Relaxed crystal structures

Cs2Ba2V3F12 (R-3m), relaxed in r2SCAN+U:
{"group": "R-3m", "cell": {"a": 6.029, "c": 30.023}, "sites": [["Cs", "6c", 0, 0, 0.1219], ["Ba", "6c", 0, 0, 0.2964], ["V", "6c", 0, 0, 0.4115], ["V", "3b", 0, 0, 0.5], ["F", "18h", 0.1553, 0.8447, 0.4558], ["F", "18h", 0.1821, 0.8179, 0.0369]]}

Cs2Ba2V3F12 (P-3m1), relaxed in r2SCAN+U:
{"group": "P-3m1", "cell": {"a": 6.069, "c": 9.416}, "sites": [["Cs", "2d", "1/3", "2/3", 0.8786], ["Ba", "2d", "1/3", "2/3", 0.3918], ["V", "2c", 0, 0, 0.2905], ["V", "1a", 0, 0, 0], ["F", "6i", 0.1528, 0.8472, 0.1441], ["F", "6i", 0.8265, 0.1735, 0.3885]]}

OsVF8 (P-1), relaxed in r2SCAN+U:
{"group": "P-1", "cell": {"a": 5.396, "b": 4.975, "c": 5.416, "alpha": 90.1, "beta": 117.54, "gamma": 89.45}, "sites": [["V", "1a", 0, 0, 0], ["Os", "1g", 0, 0.5, 0.5], ["F", "2i", 0.1115, 0.1756, 0.3574], ["F", "2i", 0.8913, 0.6856, 0.1381], ["F", "2i", 0.3325, 0.8648, 0.1196], ["F", "2i", 0.3561, 0.6422, 0.6321]]}

K2Ba2V3F12 (R-3), relaxed in r2SCAN+U:
{"group": "R-3", "cell": {"a": 5.922, "c": 29.321}, "sites": [["K", "6c", 0, 0, 0.1194], ["Ba", "6c", 0, 0, 0.2933], ["V", "6c", 0, 0, 0.4124], ["V", "3b", 0, 0, 0.5], ["F", "18f", 0.2034, 0.8847, 0.4565], ["F", "18f", 0.3096, 0.2113, 0.3724]]}

K2Ba2V3F12 (P-3), relaxed in r2SCAN+U:
{"group": "P-3", "cell": {"a": 5.96, "c": 9.154}, "sites": [["K", "2d", "1/3", "2/3", 0.8675], ["Ba", "2d", "1/3", "2/3", 0.3839], ["V", "2c", 0, 0, 0.2848], ["V", "1a", 0, 0, 0], ["F", "6g", 0.196, 0.8788, 0.1386], ["F", "6g", 0.3506, 0.2246, 0.3814]]}

Na2Ba2V3F12 (R3), relaxed in r2SCAN+U:
{"group": "R3", "cell": {"a": 5.984, "c": 29.198}, "sites": [["Na", "3a", 0, 0, 0], ["Na", "3a", 0, 0, 0.1609], ["Ba", "3a", 0, 0, 0.2866], ["Ba", "3a", 0, 0, 0.718], ["V", "3a", 0, 0, 0.4107], ["V", "3a", 0, 0, 0.5005], ["V", "3a", 0, 0, 0.59], ["F", "9b", 0.2464, 0.9511, 0.455], ["F", "9b", 0.7926, 0.1065, 0.545], ["F", "9b", 0.2992, 0.2261, 0.3688], ["F", "9b", 0.7022, 0.7812, 0.6326]]}

V3Mo2F12 (P-31m), relaxed in r2SCAN+U:
{"group": "P-31m", "cell": {"a": 5.29, "c": 10.353}, "sites": [["V", "1a", 0, 0, 0], ["V", "2d", "1/3", "2/3", 0.5], ["Mo", "2e", 0, 0, 0.2675], ["F", "6k", 0.2856, 0, 0.1423], ["F", "6k", 0.6667, 0, 0.3934]]}

Li2Mg2V3F12 (P-31m), relaxed in r2SCAN+U:
{"group": "P-31m", "cell": {"a": 5.102, "c": 9.525}, "sites": [["V", "1a", 0, 0, 0], ["Li", "2c", "1/3", "2/3", 0], ["Mg", "2d", "1/3", "2/3", 0.5], ["V", "2e", 0, 0, 0.2686], ["F", "6k", 0.3253, 0, 0.1228], ["F", "6k", 0.6568, 0, 0.3901]]}

Na2Ba2V3F12 (P-3), relaxed in r2SCAN+U:
{"group": "P-3", "cell": {"a": 5.924, "c": 9.192}, "sites": [["Na", "2d", "1/3", "2/3", 0.8041], ["Ba", "2d", "1/3", "2/3", 0.3759], ["V", "2c", 0, 0, 0.2869], ["V", "1a", 0, 0, 0], ["F", "6g", 0.2404, 0.9381, 0.1443], ["F", "6g", 0.3548, 0.2406, 0.3826]]}
